Relaxed surfaces of Bi2S2Te (R3m)

Miller indices refer to the conventional cell with roughly a = 4.2 Å, c = 29.8 Å. A slab's termination, or an adsorbate's site, needn't be the most stable one. Unless it was free, the lattice is the bulk crystal's, which may come from another functional.

A (0001) slab (4 Bi, 4 S and 2 Te atoms), relaxed in r2SCAN with the first 4 atoms held:
10
Lattice="4.1544 0 0 -2.0772 3.5978 0 0 0 31.2903" pbc="T T F"
Bi 0 0 12.225
Te 2.077 1.199 14.044
S 0 2.399 17.247
Bi 0 0 18.616
S 0 0 7.273
Bi 2.077 1.199 8.608
S 0 2.399 10.434
S 2.077 1.199 20.433
Bi 0 2.399 22.232
Te 0 0 24.051

A (11-20) slab (12 Bi, 12 S and 6 Te atoms), relaxed in r2SCAN:
30
Lattice="7.1957 0 0 2.3986 10.0165 0 0 0 24.846" pbc="T T F"
Te 2.194 3.296 6.763
Bi 4.628 1.727 7.078
Bi 5.121 8.101 7.334
S 2.417 9.916 7.35
S 7.293 6.78 7.394
S 3.694 0.035 8.855
Bi 1.048 1.815 8.983
Te 5.818 3.555 9.016
Bi 8.651 8.235 9.083
S 3.832 6.885 9.184
S 7.126 0.142 11.448
Te 2.26 3.739 11.354
Bi 4.683 1.984 11.488
S 7.115 6.936 11.627
Bi 4.853 8.356 11.564
S 3.517 6.936 13.219
Bi 8.451 8.356 13.282
S 3.528 0.142 13.398
Bi 1.085 1.984 13.358
Te 5.858 3.739 13.492
S 7.43 6.885 15.662
Te 2.22 3.555 15.83
Bi 5.053 8.235 15.763
Bi 4.646 1.815 15.863
S 0.096 0.035 15.992
S 3.696 6.78 17.452
Bi 8.719 8.101 17.512
S 6.014 9.916 17.497
Bi 1.03 1.727 17.768
Te 5.792 3.296 18.083

A (0 1 -1 11) slab (12 Bi, 12 S and 6 Te atoms), relaxed in r2SCAN with the first 12 atoms held:
30
Lattice="4.1544 0 0 2.0772 16.5638 0 0 0 27.8643" pbc="T T F"
S 2.077 14.972 11.581
Bi 2.077 0.192 11.947
Te 2.077 9.215 11.932
S 4.154 2.226 12.642
Bi 2.077 4.295 13.384
S 4.154 12.107 13.757
Te 4.154 6.35 14.107
Bi 2.077 13.89 14.122
S 4.154 15.924 14.818
Bi 4.154 1.429 15.56
S 2.077 9.241 15.933
Te 2.077 3.484 16.283
S 4.155 3.979 7.298
Bi 2.077 5.84 7.824
S 4.156 7.718 8.375
Bi 2.075 10.263 9.107
S 2.078 1.13 9.376
Te 4.153 12.231 9.474
Bi 4.155 2.902 9.665
S 2.077 5.062 10.328
Bi 4.155 7.21 11.107
Bi 4.154 10.971 16.368
S 2.077 12.999 17.252
S 4.154 6.487 17.838
Bi 4.154 15.22 17.878
Bi 2.076 8.013 18.296
Te 4.155 0.693 18.523
S 4.153 10.285 19.072
Bi 2.077 12.126 19.718
Te 4.154 14.23 20.655

A (01-18) slab (12 Bi, 12 S and 6 Te atoms), relaxed in r2SCAN with the first 10 atoms held:
30
Lattice="4.1544 0 0 0 13.8701 0 0 0 28.7001" pbc="T T F"
S 0 13.836 12.426
Bi 2.077 1.784 12.507
S 0 3.902 12.876
Bi 2.077 6.062 13.284
Te 0 8.205 13.675
S 2.077 11.347 15.025
Bi 0 13.166 15.106
S 2.077 1.414 15.474
Bi 0 3.573 15.882
Te 2.077 5.716 16.274
S 0 4.661 7.304
Bi 2.077 6.573 7.5
S 0 8.529 7.731
Bi 2.077 11.137 7.769
Te 0 13.145 7.788
S 2.077 2.253 9.821
Bi 0 4.054 9.838
S 2.077 6.281 10.092
Bi 0 8.569 10.485
Te 2.077 10.719 10.726
S 0 8.721 17.598
Bi 2.077 10.525 17.775
S 0 12.646 18.315
Bi 2.077 1.135 18.564
Te 0 3.238 18.921
S 2.077 6.303 19.87
Bi 0 7.894 20.109
S 2.077 10.249 20.522
Bi 0 12.203 20.882
Te 2.077 0.545 21.466
